Relaxed crystal structures

LiF (P42/mnm), relaxed in r2SCAN:
{"group": "P4_2/mnm", "cell": {"a": 5.165, "c": 3.083}, "sites": [["Li", "4g", 0.3236, 0.6764, 0], ["F", "4f", 0.3131, 0.3131, 0]]}

KF (Fm-3m), relaxed in r2SCAN:
{"group": "Fm-3m", "cell": {"a": 5.318}, "sites": [["K", "4a", 0, 0, 0], ["F", "4b", 0.5, 0.5, 0.5]]}

LiF (Cmc21), relaxed in r2SCAN:
{"group": "Cmc2_1", "cell": {"a": 3.101, "b": 16.026, "c": 4.847}, "sites": [["Li", "4a", 0, 0.0559, 0.0041], ["F", "4a", 0, 0.0553, 0.3888], ["Li", "4a", 0, 0.6079, 0.5], ["F", "4a", 0, 0.6084, 0.891], ["Li", "4a", 0, 0.7245, 0.8665], ["F", "4a", 0, 0.7239, 0.4766]]}

LiF (F-43m), relaxed in r2SCAN:
{"group": "F-43m", "cell": {"a": 4.29}, "sites": [["Li", "4a", 0, 0, 0], ["F", "4c", 0.25, 0.25, 0.25]]}

LiF (P63mc), relaxed in r2SCAN:
{"group": "P6_3mc", "cell": {"a": 3.051, "c": 9.79}, "sites": [["Li", "2a", 0, 0, 0], ["F", "2a", 0, 0, 0.1908], ["Li", "2b", "1/3", "2/3", 0.2511], ["F", "2b", "1/3", "2/3", 0.4404]]}
